Relaxed structures from a DFT study of interstitial Al at the Si core of the basal 90° Shockley partial in SiC (P63mc)

They can include metastable forms and reference structures, such as a clean host or a free molecule. Learned potentials proposed many of the starting structures, and made any amorphous part.

The defect in the perfect supercell (AlC448Si448, net moment 1 μB), relaxed in r2SCAN:
897
Lattice="18.6574 -20.1532 -1.5388 18.6574 20.1532 1.5388 0 0 12.3107" pbc="T T T"
Si 17.765 -17.617 0.004
C 17.77 -15.725 0.001
Si 15.99 -15.107 0
Si 21.323 -15.089 0.004
C 15.991 -13.22 -0.001
C 21.323 -13.207 0
Si 14.214 -12.592 -0.001
Si 19.545 -12.58 0
Si 24.88 -12.582 0
C 14.215 -10.699 -0.001
C 19.546 -10.689 -0.001
C 24.878 -10.69 0
Si 10.662 -10.081 -0.001
Si 15.991 -10.071 -0.001
Si 21.323 -10.066 -0.001
Si 26.655 -10.071 -0.001
C 10.665 -8.193 -0.001
C 15.992 -8.184 -0.001
C 21.323 -8.18 -0.001
C 26.654 -8.184 -0.001
Si 7.128 -7.587 -0.001
Si 12.44 -7.558 -0.001
Si 17.769 -7.552 -0.001
Si 23.1 -7.551 -0.001
Si 28.431 -7.555 -0.001
C 7.15 -5.711 -0.001
C 12.442 -5.664 -0.001
C 17.769 -5.659 -0.001
C 23.099 -5.658 -0.001
C 28.429 -5.661 -0.001
Si 5.36 -5.138 -0.001
Si 10.665 -5.043 -0.001
Si 15.992 -5.037 -0.001
Si 21.323 -5.035 -0.001
Si 26.653 -5.037 -0.001
Si 31.981 -5.041 -0.001
Si 3.702 -3.444 -0.001
C 5.487 -3.214 -0.001
C 10.667 -3.152 -0.001
C 31.978 -3.15 -0.001
C 15.993 -3.149 -0.001
C 21.323 -3.148 -0.001
C 26.652 -3.149 -0.001
Si 8.89 -2.524 -0.001
Si 14.216 -2.519 -0.001
Si 19.546 -2.518 -0.001
Si 24.876 -2.518 -0.001
Si 30.202 -2.52 -0.001
Al 2.265 -1.666 -0.001
C 8.885 -0.624 -0.001
C 14.215 -0.625 -0.001
C 19.546 -0.624 -0.001
C 24.877 -0.625 -0.001
C 30.206 -0.625 -0.001
C 35.527 -0.63 -0.001
C 3.542 -0.339 -0.001
Si 10.662 -0.001 -0.001
Si 15.992 -0.001 -0.001
Si 21.323 -0.002 -0.001
Si 26.653 -0.002 -0.001
Si 31.982 0 -0.001
Si 18.664 -20.142 1.542
C 18.66 -18.251 1.539
C 15.104 -15.736 1.538
C 20.428 -15.699 1.549
Si 18.652 -15.093 1.542
C 13.328 -13.226 1.538
C 18.654 -13.21 1.539
C 23.991 -13.211 1.54
Si 16.878 -12.585 1.538
Si 22.214 -12.579 1.539
C 11.552 -10.703 1.538
C 16.88 -10.693 1.538
C 22.212 -10.688 1.538
Si 13.327 -10.076 1.538
Si 18.656 -10.068 1.538
Si 23.99 -10.067 1.538
C 8.005 -8.207 1.544
C 13.328 -8.188 1.538
C 18.657 -8.181 1.538
C 23.988 -8.181 1.538
C 29.318 -8.187 1.538
Si 9.777 -7.563 1.54
Si 15.104 -7.554 1.538
Si 20.434 -7.55 1.538
Si 25.765 -7.552 1.538
C 9.783 -5.668 1.541
C 15.105 -5.661 1.538
C 20.434 -5.658 1.538
C 25.764 -5.659 1.538
C 31.093 -5.663 1.538
Si 8.005 -5.051 1.538
Si 13.328 -5.039 1.538
Si 18.657 -5.035 1.538
Si 23.988 -5.035 1.538
Si 29.317 -5.038 1.538
C 8.015 -3.156 1.546
C 13.329 -3.15 1.539
C 18.658 -3.148 1.538
C 23.987 -3.148 1.538
C 29.315 -3.15 1.538
Si 6.244 -2.52 1.542
Si 11.552 -2.521 1.539
Si 16.881 -2.518 1.538
Si 22.211 -2.518 1.538
Si 27.54 -2.519 1.538
Si 32.859 -2.52 1.543
C 0.918 -0.627 1.51
C 6.217 -0.619 1.536
C 11.55 -0.625 1.538
C 16.88 -0.624 1.538
C 22.211 -0.625 1.538
C 27.542 -0.625 1.538
C 32.869 -0.624 1.539
Si 7.998 0.003 1.536
Si 13.327 -0.001 1.538
Si 18.657 -0.002 1.538
Si 23.988 -0.002 1.538
Si 29.318 -0.001 1.538
Si 34.643 0.001 1.54
C 7.999 1.895 1.538
C 13.327 1.887 1.538
C 18.657 1.886 1.538
C 23.989 1.885 1.538
C 29.32 1.887 1.538
C 34.651 1.891 1.538
Si 9.776 2.522 1.538
Si 15.104 2.517 1.538
Si 20.434 2.516 1.538
Si 25.766 2.516 1.538
Si 31.096 2.519 1.538
Si 4.46 2.563 1.54
C 4.447 4.447 1.539
C 9.775 4.418 1.538
C 15.103 4.411 1.538
C 20.434 4.408 1.538
C 25.767 4.409 1.538
C 31.097 4.413 1.538
Si 8.002 5.049 1.539
Si 13.327 5.036 1.538
Si 18.657 5.032 1.538
Si 23.989 5.031 1.538
Si 29.32 5.035 1.538
C 7.998 6.936 1.539
C 13.326 6.925 1.538
C 18.656 6.918 1.538
C 23.99 6.916 1.538
C 29.321 6.923 1.538
Si 16.878 7.548 1.538
Si 22.212 7.546 1.538
Si 11.551 7.558 1.538
Si 27.544 7.551 1.538
C 16.875 9.439 1.538
C 22.214 9.437 1.538
C 27.545 9.444 1.538
C 11.549 9.453 1.538
Si 13.326 10.074 1.538
Si 18.652 10.056 1.538
Si 23.993 10.058 1.538
C 18.645 11.935 1.538
C 23.999 11.941 1.538
C 13.325 11.963 1.538
Si 15.102 12.59 1.538
Si 20.422 12.559 1.538
C 20.378 14.429 1.538
C 15.1 14.487 1.538
Si 18.622 15.069 1.538
C 18.585 16.957 1.538
Si 16.838 17.615 1.538
Si 20.424 -17.579 1.563
Si 2.707 0.16 1.599
C 2.654 1.995 1.568
Si 21.35 15.07 3.016
Si 17.765 -17.625 3.079
C 17.767 -15.73 3.078
Si 15.99 -15.109 3.078
Si 21.324 -15.091 3.082
C 15.992 -13.222 3.077
C 21.325 -13.207 3.079
Si 14.214 -12.593 3.077
Si 19.546 -12.582 3.078
Si 24.88 -12.584 3.078
C 14.216 -10.699 3.077
C 19.546 -10.69 3.077
C 24.878 -10.692 3.077
Si 10.663 -10.08 3.078
Si 15.991 -10.072 3.077
Si 21.323 -10.066 3.077
Si 26.655 -10.071 3.077
C 10.666 -8.192 3.079
C 15.993 -8.184 3.077
C 21.323 -8.18 3.077
C 26.653 -8.184 3.077
Si 7.11 -7.569 3.078
Si 12.44 -7.558 3.078
Si 17.769 -7.552 3.077
Si 23.1 -7.55 3.077
Si 28.43 -7.555 3.077
C 7.115 -5.67 3.079
C 12.443 -5.663 3.078
C 17.77 -5.659 3.077
C 23.099 -5.658 3.077
C 28.429 -5.661 3.077
Si 5.334 -5.056 3.08
Si 10.666 -5.041 3.079
Si 15.993 -5.037 3.077
Si 21.323 -5.035 3.077
Si 26.653 -5.037 3.077
Si 31.98 -5.041 3.079
C 10.669 -3.151 3.08
C 31.975 -3.152 3.08
C 5.323 -3.149 3.065
C 15.993 -3.149 3.077
C 21.323 -3.148 3.077
C 26.651 -3.149 3.077
Si 3.546 -2.5 3.068
Si 8.893 -2.523 3.079
Si 14.216 -2.519 3.077
Si 19.546 -2.518 3.077
Si 24.875 -2.518 3.077
Si 30.201 -2.52 3.078
C 3.563 -0.593 3.08
C 8.885 -0.624 3.076
C 14.215 -0.624 3.077
C 19.546 -0.624 3.077
C 24.877 -0.625 3.077
C 30.206 -0.625 3.078
C 35.547 -0.625 3.071
Si 5.346 0.014 3.079
Si 10.662 0 3.077
Si 15.992 -0.001 3.077
Si 21.323 -0.002 3.077
Si 26.653 -0.002 3.077
Si 31.982 0 3.078
C 5.334 1.905 3.076
C 10.663 1.889 3.077
C 15.992 1.886 3.077
C 21.323 1.885 3.077
C 26.655 1.886 3.077
C 31.985 1.888 3.077
Si 7.114 2.53 3.077
Si 12.44 2.519 3.077
Si 17.769 2.516 3.077
Si 23.1 2.515 3.077
Si 28.431 2.517 3.077
Si 33.759 2.522 3.078
C 7.11 4.425 3.077
C 12.439 4.414 3.077
C 17.769 4.409 3.077
C 23.101 4.408 3.077
C 28.432 4.41 3.077
Si 10.664 5.04 3.077
Si 15.992 5.033 3.077
Si 21.323 5.031 3.077
Si 26.655 5.032 3.077
Si 31.984 5.039 3.077
Si 5.336 5.057 3.08
C 10.662 6.929 3.077
C 15.991 6.921 3.078
C 21.324 6.917 3.077
C 26.656 6.919 3.077
Si 19.546 7.547 3.077
Si 24.879 7.547 3.077
Si 8.887 7.564 3.078
Si 14.215 7.554 3.077
Si 30.207 7.556 3.077
C 14.213 9.448 3.077
C 19.545 9.438 3.077
C 24.881 9.437 3.079
C 8.885 9.457 3.077
Si 10.662 10.078 3.077
Si 15.99 10.068 3.077
Si 21.324 10.059 3.078
Si 26.657 10.063 3.08
C 21.324 11.943 3.078
C 15.987 11.956 3.078
Si 12.438 12.595 3.077
Si 17.765 12.576 3.08
Si 23.111 12.556 3.089
C 23.134 14.425 3.109
C 17.755 14.47 3.088
Si 15.985 15.107 3.08
C 15.971 17.001 3.087
C 21.268 17.017 3.093
Si 19.441 17.57 3.12
Si 18.657 -20.149 4.616
C 18.658 -18.258 4.616
Si 20.434 -17.617 4.616
C 15.103 -15.737 4.616
C 20.434 -15.723 4.616
Si 18.656 -15.103 4.616
C 13.328 -13.226 4.616
C 18.658 -13.216 4.616
C 23.99 -13.215 4.616
Si 16.88 -12.588 4.616
Si 22.215 -12.578 4.616
C 11.553 -10.703 4.616
C 16.881 -10.695 4.616
C 22.213 -10.687 4.616
Si 13.327 -10.076 4.616
Si 18.657 -10.068 4.616
Si 23.99 -10.067 4.616
C 8.001 -8.195 4.617
C 13.329 -8.188 4.616
C 18.657 -8.182 4.616
C 23.988 -8.18 4.615
C 29.318 -8.187 4.616
Si 9.775 -7.56 4.616
Si 15.104 -7.554 4.616
Si 20.434 -7.55 4.616
Si 25.765 -7.552 4.615
C 9.777 -5.665 4.617
C 15.106 -5.661 4.616
C 20.434 -5.658 4.615
C 25.764 -5.659 4.615
C 31.091 -5.664 4.617
Si 7.999 -5.043 4.616
Si 13.329 -5.038 4.616
Si 18.658 -5.035 4.616
Si 23.988 -5.035 4.615
Si 29.316 -5.039 4.616
C 7.995 -3.151 4.615
C 29.313 -3.15 4.616
C 13.33 -3.15 4.617
C 18.658 -3.148 4.615
C 23.987 -3.148 4.615
Si 6.216 -2.519 4.612
Si 11.553 -2.52 4.617
Si 16.881 -2.518 4.616
Si 22.211 -2.518 4.615
Si 27.538 -2.519 4.616
Si 32.863 -2.522 4.618
C 0.893 -0.622 4.612
C 6.222 -0.62 4.616
C 11.551 -0.624 4.616
C 16.881 -0.624 4.616
C 22.211 -0.625 4.616
C 27.542 -0.625 4.616
C 32.875 -0.625 4.615
Si 2.668 0.015 4.623
Si 8 0.001 4.616
Si 13.327 -0.001 4.616
Si 18.657 -0.001 4.616
Si 23.988 -0.002 4.616
Si 29.318 -0.001 4.616
Si 34.652 0.001 4.616
C 2.664 1.906 4.619
C 7.997 1.892 4.616
C 13.327 1.888 4.616
C 18.657 1.886 4.616
C 23.989 1.885 4.616
C 29.32 1.887 4.616
C 34.65 1.89 4.616
Si 4.445 2.535 4.617
Si 9.775 2.522 4.616
Si 15.104 2.518 4.616
Si 20.434 2.516 4.616
Si 25.765 2.516 4.616
Si 31.095 2.519 4.616
C 4.442 4.429 4.615
C 9.774 4.417 4.616
C 15.103 4.411 4.616
C 20.434 4.408 4.616
C 25.767 4.409 4.616
C 31.097 4.413 4.616
Si 7.999 5.045 4.616
Si 13.328 5.037 4.616
Si 18.657 5.032 4.616
Si 23.989 5.031 4.616
Si 29.319 5.035 4.616
C 7.998 6.933 4.616
C 13.326 6.925 4.616
C 18.657 6.919 4.616
C 23.99 6.917 4.617
C 29.321 6.923 4.616
Si 22.212 7.547 4.617
Si 11.551 7.558 4.616
Si 16.881 7.551 4.616
Si 27.544 7.551 4.617
C 16.88 9.445 4.616
C 22.214 9.439 4.618
C 27.546 9.443 4.619
C 11.549 9.453 4.616
Si 13.326 10.074 4.616
Si 18.659 10.065 4.616
Si 23.994 10.056 4.622
C 23.997 11.934 4.626
C 13.325 11.963 4.616
C 18.658 11.951 4.617
Si 15.102 12.591 4.617
Si 20.437 12.587 4.616
C 15.097 14.486 4.619
C 20.439 14.479 4.606
Si 18.659 15.081 4.62
Si 16.853 17.628 4.626
C 18.62 16.978 4.654
Si 21.324 -15.091 6.149
Si 21.324 15.108 6.141
C 21.321 17.008 6.147
Si 17.765 -17.625 6.152
C 17.767 -15.73 6.153
Si 15.99 -15.109 6.154
C 15.992 -13.222 6.154
C 21.325 -13.207 6.152
Si 14.215 -12.593 6.154
Si 19.546 -12.582 6.154
Si 24.88 -12.584 6.153
C 14.216 -10.699 6.154
C 19.546 -10.69 6.154
C 24.878 -10.692 6.154
Si 10.664 -10.079 6.154
Si 15.992 -10.072 6.154
Si 21.323 -10.066 6.154
Si 26.655 -10.071 6.154
C 10.665 -8.191 6.154
C 15.993 -8.184 6.154
C 21.323 -8.18 6.154
C 26.653 -8.184 6.154
Si 7.11 -7.562 6.154
Si 12.44 -7.557 6.154
Si 17.769 -7.552 6.154
Si 23.1 -7.55 6.154
Si 28.43 -7.555 6.154
C 7.109 -5.665 6.154
C 12.441 -5.662 6.154
C 17.77 -5.659 6.154
C 23.099 -5.658 6.154
C 28.428 -5.661 6.154
Si 5.329 -5.043 6.154
Si 10.664 -5.04 6.154
Si 15.993 -5.036 6.154
Si 21.323 -5.035 6.154
Si 26.652 -5.037 6.154
Si 31.98 -5.041 6.154
C 10.662 -3.15 6.154
C 31.975 -3.151 6.155
C 5.328 -3.149 6.154
C 15.994 -3.149 6.154
C 21.323 -3.148 6.154
C 26.651 -3.149 6.154
Si 3.551 -2.519 6.154
Si 8.883 -2.52 6.154
Si 14.217 -2.519 6.155
Si 19.546 -2.518 6.154
Si 24.875 -2.518 6.154
Si 30.201 -2.52 6.154
C 3.555 -0.617 6.155
C 8.886 -0.623 6.155
C 14.216 -0.624 6.154
C 19.546 -0.624 6.154
C 24.876 -0.625 6.154
C 30.208 -0.625 6.154
C 35.54 -0.625 6.155
Si 5.335 0.006 6.154
Si 10.663 0 6.154
Si 15.992 -0.001 6.155
Si 21.323 -0.002 6.154
Si 26.653 -0.002 6.154
Si 31.985 -0.001 6.154
C 5.331 1.897 6.154
C 10.662 1.889 6.154
C 15.992 1.887 6.155
C 21.323 1.885 6.154
C 26.654 1.886 6.154
C 31.985 1.888 6.154
Si 7.111 2.525 6.154
Si 12.439 2.519 6.155
Si 17.769 2.517 6.155
Si 23.1 2.515 6.154
Si 28.431 2.517 6.154
Si 33.759 2.521 6.154
C 7.108 4.421 6.154
C 12.438 4.414 6.155
C 17.769 4.41 6.155
C 23.1 4.408 6.154
C 28.432 4.41 6.155
Si 10.663 5.04 6.155
Si 15.992 5.035 6.155
Si 21.323 5.031 6.155
Si 26.655 5.032 6.155
Si 31.983 5.039 6.155
Si 5.333 5.05 6.154
C 10.662 6.928 6.155
C 15.992 6.923 6.155
C 21.323 6.918 6.155
C 26.656 6.918 6.155
Si 24.879 7.547 6.156
Si 8.887 7.563 6.154
Si 14.216 7.555 6.155
Si 19.547 7.55 6.155
Si 30.208 7.556 6.155
C 14.215 9.449 6.155
C 19.548 9.443 6.155
C 24.882 9.437 6.159
C 8.885 9.457 6.154
Si 10.662 10.078 6.155
Si 15.992 10.07 6.154
Si 21.326 10.068 6.155
Si 26.656 10.069 6.156
C 15.991 11.959 6.155
C 21.325 11.956 6.155
Si 12.437 12.595 6.155
Si 17.769 12.584 6.156
Si 23.103 12.585 6.154
C 17.765 14.479 6.159
C 23.102 14.485 6.157
Si 15.989 15.107 6.157
C 15.979 16.999 6.162
Si 19.545 17.631 6.163
Si 18.664 -20.142 7.689
C 18.66 -18.251 7.692
Si 20.424 -17.579 7.668
C 15.104 -15.736 7.693
C 20.428 -15.699 7.682
Si 18.652 -15.093 7.689
C 13.328 -13.226 7.693
C 18.655 -13.21 7.692
C 23.991 -13.211 7.691
Si 16.878 -12.585 7.693
Si 22.214 -12.579 7.692
C 11.553 -10.703 7.693
C 16.88 -10.693 7.693
C 22.212 -10.688 7.693
Si 13.327 -10.076 7.693
Si 18.657 -10.068 7.693
Si 23.99 -10.067 7.693
C 8.001 -8.195 7.691
C 13.329 -8.188 7.693
C 18.657 -8.182 7.693
C 23.988 -8.181 7.693
C 29.318 -8.187 7.693
Si 9.775 -7.56 7.693
Si 15.104 -7.554 7.693
Si 20.434 -7.55 7.693
Si 25.765 -7.553 7.693
C 9.777 -5.665 7.692
C 15.106 -5.661 7.693
C 20.434 -5.658 7.693
C 25.764 -5.659 7.693
C 31.091 -5.664 7.692
Si 7.999 -5.043 7.693
Si 13.329 -5.038 7.693
Si 18.658 -5.035 7.693
Si 23.988 -5.035 7.693
Si 29.316 -5.039 7.693
C 7.995 -3.151 7.694
C 29.313 -3.15 7.693
C 13.33 -3.15 7.692
C 18.658 -3.148 7.693
C 23.987 -3.148 7.693
Si 6.216 -2.519 7.697
Si 11.553 -2.519 7.692
Si 16.881 -2.518 7.693
Si 22.211 -2.518 7.693
Si 27.538 -2.519 7.693
Si 32.863 -2.522 7.691
C 0.893 -0.622 7.697
C 6.222 -0.62 7.692
C 11.551 -0.624 7.693
C 16.881 -0.624 7.693
C 22.211 -0.625 7.693
C 27.542 -0.625 7.693
C 32.875 -0.625 7.694
Si 2.668 0.015 7.686
Si 8 0.001 7.693
Si 13.327 -0.001 7.693
Si 18.657 -0.001 7.693
Si 23.988 -0.002 7.693
Si 29.318 -0.001 7.693
Si 34.652 0.001 7.694
C 2.664 1.906 7.69
C 7.997 1.892 7.693
C 13.327 1.888 7.693
C 18.657 1.886 7.693
C 23.989 1.885 7.693
C 29.32 1.887 7.693
C 34.65 1.89 7.693
Si 4.445 2.534 7.692
Si 9.775 2.522 7.693
Si 15.104 2.518 7.693
Si 20.434 2.516 7.693
Si 25.765 2.516 7.693
Si 31.095 2.519 7.693
C 4.442 4.429 7.693
C 9.774 4.417 7.693
C 15.104 4.412 7.693
C 20.434 4.409 7.693
C 25.766 4.408 7.693
C 31.097 4.413 7.693
Si 7.999 5.045 7.693
Si 13.328 5.037 7.693
Si 18.658 5.033 7.693
Si 23.988 5.031 7.693
Si 29.319 5.036 7.693
C 7.998 6.933 7.693
C 13.327 6.925 7.693
C 18.658 6.92 7.693
C 23.989 6.916 7.693
C 29.321 6.923 7.693
Si 22.213 7.549 7.693
Si 11.551 7.558 7.693
Si 16.881 7.553 7.693
Si 27.544 7.552 7.693
C 16.881 9.447 7.693
C 22.214 9.443 7.693
C 27.546 9.446 7.693
C 11.55 9.453 7.693
Si 13.327 10.074 7.693
Si 18.66 10.068 7.693
Si 23.992 10.067 7.693
C 13.325 11.963 7.693
C 18.66 11.956 7.693
C 23.992 11.956 7.693
Si 15.102 12.591 7.693
Si 20.438 12.593 7.693
C 15.098 14.486 7.693
C 20.438 14.492 7.693
Si 18.658 15.106 7.693
C 18.654 17.001 7.693
Si 16.876 17.629 7.693
Si 17.765 -17.617 9.227
C 17.77 -15.726 9.23
Si 15.99 -15.108 9.232
Si 21.323 -15.089 9.228
C 15.992 -13.22 9.232
C 21.323 -13.207 9.231
Si 14.214 -12.592 9.232
Si 19.545 -12.58 9.232
Si 24.88 -12.582 9.231
C 14.216 -10.699 9.232
C 19.546 -10.689 9.232
C 24.878 -10.69 9.231
Si 10.663 -10.08 9.231
Si 15.991 -10.071 9.232
Si 21.323 -10.066 9.232
Si 26.655 -10.071 9.232
C 10.666 -8.192 9.23
C 15.993 -8.184 9.232
C 21.323 -8.18 9.232
C 26.654 -8.184 9.232
Si 7.11 -7.569 9.231
Si 12.44 -7.558 9.231
Si 17.769 -7.552 9.232
Si 23.1 -7.551 9.232
Si 28.43 -7.555 9.232
C 7.115 -5.67 9.23
C 12.443 -5.663 9.231
C 17.77 -5.659 9.232
C 23.099 -5.658 9.232
C 28.429 -5.661 9.232
Si 5.335 -5.056 9.229
Si 10.666 -5.041 9.23
Si 15.993 -5.037 9.232
Si 21.323 -5.035 9.232
Si 26.652 -5.037 9.232
Si 31.98 -5.041 9.23
C 10.669 -3.151 9.229
C 31.975 -3.152 9.229
C 5.323 -3.149 9.244
C 15.993 -3.149 9.232
C 21.323 -3.148 9.232
C 26.651 -3.149 9.232
Si 3.547 -2.5 9.241
Si 8.893 -2.523 9.23
Si 14.216 -2.519 9.232
Si 19.546 -2.518 9.232
Si 24.875 -2.518 9.232
Si 30.201 -2.52 9.231
C 3.563 -0.593 9.229
C 8.885 -0.624 9.233
C 14.215 -0.624 9.232
C 19.546 -0.624 9.232
C 24.877 -0.625 9.232
C 30.206 -0.625 9.231
C 35.547 -0.625 9.238
Si 5.346 0.014 9.23
Si 10.662 0 9.232
Si 15.992 -0.001 9.232
Si 21.323 -0.002 9.232
Si 26.653 -0.002 9.232
Si 31.982 0 9.231
C 5.334 1.905 9.233
C 10.663 1.889 9.232
C 15.992 1.887 9.232
C 21.323 1.885 9.232
C 26.655 1.886 9.232
C 31.985 1.888 9.232
Si 7.114 2.53 9.232
Si 12.44 2.519 9.232
Si 17.769 2.517 9.232
Si 23.1 2.515 9.232
Si 28.431 2.517 9.232
Si 33.759 2.522 9.231
C 7.11 4.425 9.232
C 12.439 4.414 9.232
C 17.768 4.41 9.232
C 23.1 4.408 9.232
C 28.432 4.41 9.232
Si 10.663 5.04 9.232
Si 15.992 5.035 9.232
Si 21.323 5.031 9.232
Si 26.655 5.032 9.232
Si 31.984 5.039 9.232
Si 5.336 5.057 9.229
C 10.662 6.929 9.232
C 15.992 6.923 9.232
C 21.323 6.918 9.231
C 26.656 6.918 9.231
Si 24.879 7.547 9.23
Si 8.887 7.564 9.231
Si 14.216 7.555 9.232
Si 19.547 7.55 9.232
Si 30.208 7.556 9.232
C 14.214 9.449 9.232
C 19.548 9.443 9.232
C 24.882 9.437 9.228
C 8.885 9.457 9.232
Si 10.662 10.078 9.232
Si 15.992 10.07 9.232
Si 21.326 10.068 9.232
Si 26.656 10.069 9.231
C 15.991 11.959 9.232
C 21.325 11.956 9.231
Si 12.437 12.595 9.232
Si 17.769 12.584 9.23
Si 23.103 12.585 9.232
C 17.765 14.479 9.227
C 23.102 14.485 9.23
Si 15.989 15.107 9.23
Si 21.324 15.108 9.245
C 15.979 16.999 9.225
C 21.321 17.008 9.24
Si 19.545 17.631 9.224
Si 2.707 0.16 10.71
C 2.654 1.995 10.741
C 18.62 16.978 10.732
C 18.657 -18.243 10.771
Si 20.428 -17.585 10.771
C 15.105 -15.736 10.771
C 20.431 -15.704 10.771
Si 18.653 -15.094 10.771
C 13.328 -13.226 10.771
C 18.655 -13.211 10.771
C 23.991 -13.207 10.771
Si 16.878 -12.585 10.771
Si 22.213 -12.579 10.771
C 11.551 -10.703 10.771
C 16.88 -10.693 10.771
C 22.212 -10.688 10.771
Si 13.326 -10.076 10.771
Si 18.656 -10.068 10.771
Si 23.99 -10.067 10.771
C 8.005 -8.207 10.765
C 13.328 -8.188 10.771
C 18.657 -8.181 10.771
C 23.988 -8.181 10.771
C 29.318 -8.187 10.771
Si 9.777 -7.563 10.769
Si 15.104 -7.554 10.771
Si 20.434 -7.55 10.771
Si 25.765 -7.553 10.771
C 9.783 -5.668 10.768
C 15.105 -5.661 10.771
C 20.434 -5.658 10.771
C 25.765 -5.659 10.771
C 31.093 -5.663 10.771
Si 8.005 -5.051 10.771
Si 13.328 -5.039 10.771
Si 18.657 -5.035 10.771
Si 23.988 -5.035 10.771
Si 29.317 -5.038 10.771
C 8.015 -3.156 10.763
C 13.329 -3.15 10.771
C 18.657 -3.148 10.771
C 23.987 -3.148 10.771
C 29.315 -3.15 10.771
Si 6.244 -2.52 10.767
Si 11.552 -2.521 10.77
Si 16.881 -2.518 10.771
Si 22.211 -2.518 10.771
Si 27.54 -2.519 10.771
Si 32.859 -2.52 10.766
C 0.918 -0.627 10.799
C 6.217 -0.619 10.773
C 11.55 -0.625 10.771
C 16.881 -0.624 10.771
C 22.211 -0.625 10.771
C 27.542 -0.625 10.771
C 32.869 -0.624 10.77
Si 7.998 0.003 10.773
Si 13.327 -0.001 10.771
Si 18.657 -0.002 10.771
Si 23.988 -0.002 10.771
Si 29.318 -0.001 10.771
Si 34.643 0.001 10.769
C 7.999 1.895 10.771
C 13.327 1.887 10.771
C 18.657 1.886 10.771
C 23.989 1.885 10.771
C 29.32 1.887 10.771
C 34.651 1.891 10.771
Si 9.776 2.522 10.771
Si 15.104 2.517 10.771
Si 20.434 2.516 10.771
Si 25.766 2.516 10.771
Si 31.096 2.519 10.771
Si 4.46 2.563 10.77
C 4.447 4.447 10.77
C 9.775 4.418 10.771
C 15.103 4.411 10.771
C 20.434 4.408 10.771
C 25.767 4.409 10.771
C 31.097 4.413 10.771
Si 8.002 5.049 10.77
Si 13.327 5.037 10.771
Si 18.657 5.032 10.771
Si 23.989 5.031 10.771
Si 29.32 5.035 10.771
C 7.998 6.936 10.77
C 13.326 6.925 10.771
C 18.657 6.919 10.77
C 23.99 6.917 10.77
C 29.321 6.923 10.771
Si 22.212 7.547 10.77
Si 11.551 7.558 10.771
Si 16.881 7.552 10.771
Si 27.544 7.551 10.77
C 16.88 9.445 10.771
C 22.214 9.439 10.769
C 27.546 9.443 10.768
C 11.549 9.453 10.771
Si 13.326 10.074 10.771
Si 18.659 10.065 10.77
Si 23.994 10.056 10.765
C 23.997 11.934 10.76
C 13.325 11.963 10.77
C 18.658 11.951 10.769
Si 15.102 12.591 10.77
Si 20.437 12.587 10.771
C 15.097 14.486 10.768
C 20.439 14.479 10.781
Si 18.659 15.081 10.766
Si 16.853 17.628 10.761
Si 5.338 0.028 12.31
Si 37.28 0.033 12.31
C 5.347 1.927 12.31
C 10.662 1.889 12.31
C 15.992 1.886 12.31
C 21.323 1.885 12.31
C 26.655 1.886 12.31
C 31.985 1.889 12.31
Si 7.119 2.541 12.31
Si 12.439 2.519 12.31
Si 17.769 2.516 12.31
Si 23.1 2.515 12.31
Si 28.431 2.517 12.31
Si 33.76 2.523 12.31
C 7.115 4.434 12.31
C 12.439 4.414 12.31
C 17.768 4.409 12.309
C 23.101 4.408 12.31
C 28.433 4.41 12.31
Si 10.664 5.04 12.31
Si 15.992 5.034 12.309
Si 21.323 5.031 12.309
Si 26.655 5.032 12.31
Si 31.984 5.039 12.31
Si 5.339 5.063 12.31
C 10.662 6.929 12.31
C 15.991 6.92 12.309
C 21.323 6.917 12.309
C 26.657 6.919 12.309
Si 19.546 7.547 12.309
Si 24.879 7.547 12.309
Si 8.887 7.564 12.31
Si 14.215 7.554 12.31
Si 30.207 7.556 12.31
C 14.213 9.448 12.309
C 19.545 9.438 12.309
C 24.881 9.437 12.308
C 8.885 9.458 12.31
Si 10.662 10.078 12.31
Si 15.99 10.068 12.31
Si 21.324 10.059 12.309
Si 26.657 10.063 12.306
C 21.324 11.943 12.309
C 15.987 11.956 12.309
Si 12.438 12.595 12.31
Si 17.765 12.576 12.307
Si 23.111 12.556 12.297
C 23.134 14.425 12.277
C 17.755 14.47 12.298
Si 15.986 15.107 12.307
C 15.971 17.001 12.299
C 21.268 17.017 12.293
Si 19.442 17.571 12.267
Si 21.35 15.071 12.371
